Relaxed surfaces of AlSbO3 (R3m)

Miller indices refer to the conventional cell with roughly a = 5.3 Å, c = 6.7 Å. A slab's termination, or an adsorbate's site, needn't be the most stable one. Unless it was free, the lattice is the bulk crystal's, which may come from another functional.

A (11-23) slab (14 Al, 42 O and 14 Sb atoms), relaxed in LDA with the first 26 atoms held:
70
Lattice="7.5815 0 0 -0.0617 8.4207 0 0 0 25.6466" pbc="T T F"
Al 3.609 0.08 11.223
Al 7.4 0.08 11.223
O 1.638 0.156 11.448
O 5.429 0.156 11.448
O 3.408 4.409 11.361
O 7.199 4.409 11.361
Sb 1.952 5.85 11.683
Sb 5.743 5.85 11.683
O 3.408 1.763 12.257
O 7.199 1.763 12.257
Al 3.547 3.465 12.929
Al 7.338 3.465 12.929
O 3.346 7.793 13.067
O 7.137 7.793 13.067
O 1.576 3.541 13.153
O 5.367 3.541 13.153
Sb 1.952 0.814 13.389
Sb 5.743 0.814 13.389
O 3.346 5.148 13.963
O 7.137 5.148 13.963
Al 3.486 6.85 14.635
Al 7.276 6.85 14.635
O 3.346 2.757 14.773
O 7.137 2.757 14.773
O 1.515 6.926 14.859
O 5.305 6.926 14.859
Sb 1.924 6.884 6.734
O 2.998 0.089 6.878
O 7.478 0.557 6.908
O 3.264 6.019 7.764
Al 3.433 1.322 7.962
O 5.189 1.719 7.95
Al 0.151 1.89 8.019
O 1.856 2.229 8.072
O 0.155 6.456 8.055
Sb 6.293 7.909 8.083
O 7.135 3.488 8.662
O 3.696 3.602 9.006
Al 3.613 5.403 9.333
Al 7.422 5.234 9.418
O 7.252 0.81 9.477
O 3.44 1.11 9.746
Sb 5.458 2.731 9.678
O 5.472 5.316 9.695
O 1.639 5.06 9.793
Sb 2.143 2.806 10.049
O 3.394 6.799 10.569
O 7.252 6.779 10.651
Sb 1.861 4.215 15.003
Sb 5.636 4.202 15.024
O 3.284 0.157 15.626
O 7.444 0.085 15.661
Al 7.253 1.737 16.308
Al 3.573 1.8 16.318
O 3.406 6.215 16.434
O 1.528 1.866 16.629
O 5.376 1.936 16.57
O 7.103 6.145 16.557
Sb 1.572 7.888 16.654
Sb 5.285 7.177 17.007
O 3.334 3.413 17.491
O 7.117 3.476 17.603
Al 0.178 5.046 17.696
Al 3.356 5.138 17.831
O 3.439 1.044 18.14
O 7.178 1.062 18.168
O 4.985 5.612 18.315
O 1.692 5.266 18.43
Sb 1.945 2.274 18.549
Sb 5.681 2.267 18.527

A (11-20) slab (6 Al, 18 O and 6 Sb atoms), relaxed in LDA:
30
Lattice="3.7907 0 0 0.1234 5.403 0 0 0 30.0966" pbc="T T F"
O 0.044 1.136 7.093
Sb 1.612 2.033 7.907
O 1.926 0.12 8.447
Al 3.731 0.112 8.643
O 0.238 1.669 9.537
O 0.24 4.297 9.898
Al 0.095 2.739 10.973
O 2.058 2.979 11.131
Sb 1.773 5.013 11.21
O 0.228 1.521 12.364
O 0.287 4.223 12.413
Sb 1.671 2.343 13.595
O 1.989 0.276 13.664
Al 0.018 0.048 13.784
O 0.211 1.606 14.899
O 0.272 4.308 15.198
Al 0.08 2.749 16.312
O 2.051 2.977 16.433
Sb 1.733 5.044 16.502
O 0.225 1.522 17.684
O 0.29 4.222 17.732
Sb 1.711 2.311 18.887
O 1.996 0.277 18.966
Al 0.034 0.037 19.123
O 0.178 1.595 20.199
O 0.299 4.37 20.56
Al 3.793 2.814 21.453
O 1.988 2.822 21.65
Sb 1.673 4.734 22.19
O 0.106 3.838 23.004

A (01-15) slab (8 Al, 24 O and 8 Sb atoms), relaxed in LDA with the first 15 atoms held:
40
Lattice="5.3171 0 0 2.6585 7.9903 0 0 0 24.3838" pbc="T T F"
O 5.317 0.063 10.444
Al 5.317 1.855 10.836
Sb 2.659 3.497 10.985
O 3.921 5.954 11.052
O 6.714 5.954 11.052
O 5.317 3.63 11.725
Al 5.317 5.423 12.117
O 1.262 1.531 12.334
O 4.055 1.531 12.334
Sb 2.659 7.064 12.267
O 5.317 7.198 13.007
Al 2.659 1 13.399
Sb 5.317 2.641 13.548
O 4.055 5.098 13.615
O 6.579 5.098 13.615
O 2.609 3.297 7.041
Sb 3.03 7.791 7.04
O 5.249 1.77 7.404
O 2.214 0.734 7.636
Al 1.524 2.327 7.962
Sb 4.159 3.7 8.082
O 6.905 6.983 8.321
O 4.03 6.601 8.448
O 2.705 4.553 9.268
Sb 5.404 7.819 9.359
O 1.338 2.409 9.737
O 3.954 2.42 9.725
Al 2.694 6.292 9.662
O 2.662 2.795 14.222
O 1.436 0.679 14.832
O 3.897 0.684 14.827
Al 2.658 4.652 14.846
Sb 5.308 6.228 14.806
O 2.678 6.372 15.556
Al 5.323 0.112 15.672
Sb 2.666 1.988 16.085
O 1.434 3.88 16.143
O 3.894 3.876 16.14
Al 5.324 3.11 16.553
O 5.322 1.437 16.908

A (10-10) slab (14 Al, 42 O and 14 Sb atoms), relaxed in LDA with the first 26 atoms held:
70
Lattice="6.6718 0 0 0 10.6342 0 0 0 25.0244" pbc="T T F"
O 3.566 0 10.861
Sb 2.818 2.659 10.938
Al 6.666 2.659 10.938
O 3.566 5.317 10.861
Sb 2.818 7.976 10.938
Al 6.666 7.976 10.938
O 5.79 1.262 11.745
O 5.79 4.055 11.745
O 5.79 6.579 11.745
O 5.79 9.372 11.745
O 1.342 2.659 12.396
O 1.342 7.976 12.396
Sb 0.594 0 12.473
Al 4.442 0 12.473
Sb 0.594 5.317 12.473
Al 4.442 5.317 12.473
O 3.566 1.397 13.28
O 3.566 3.921 13.28
O 3.566 6.714 13.28
O 3.566 9.238 13.28
O 5.79 0 13.931
O 5.79 5.317 13.931
Al 2.218 2.659 14.008
Sb 5.042 2.659 14.008
Al 2.218 7.976 14.008
Sb 5.042 7.976 14.008
O 5.443 3.116 6.81
O 5.443 8.433 6.81
Sb 0.521 3.099 7.674
Sb 0.521 8.416 7.674
O 0.846 4.996 7.955
O 0.846 10.313 7.955
Al 4.379 2.743 8.119
Al 4.379 8.06 8.119
O 3.52 1.285 8.569
O 3.52 6.602 8.569
O 3.462 4.114 8.664
O 3.462 9.431 8.664
O 5.808 2.717 9.29
Al 2.051 5.301 9.262
O 5.808 8.034 9.29
Al 2.051 10.618 9.262
Sb 4.949 0.055 9.438
Sb 4.949 5.372 9.438
O 1.348 1.387 10.214
O 1.348 6.705 10.214
O 1.35 3.924 10.292
O 1.35 9.241 10.292
O 1.042 1.579 15
O 1.465 4.131 15.021
O 1.042 6.896 15
O 1.465 9.448 15.021
O 3.556 2.616 15.401
O 3.556 7.933 15.401
Al 6.66 5.277 15.613
Al 6.66 10.595 15.613
Sb 2.894 4.978 16.248
Sb 2.894 10.295 16.248
O 5.839 3.836 16.307
O 5.839 9.153 16.307
O 5.648 1.352 16.696
O 5.648 6.67 16.696
Al 4.551 2.757 16.84
Al 4.551 8.074 16.84
Sb 0.794 2.342 16.868
Sb 0.794 7.659 16.868
O 1.198 0.242 17.11
O 1.198 5.559 17.11
O 3.323 3.642 17.692
O 3.323 8.959 17.692
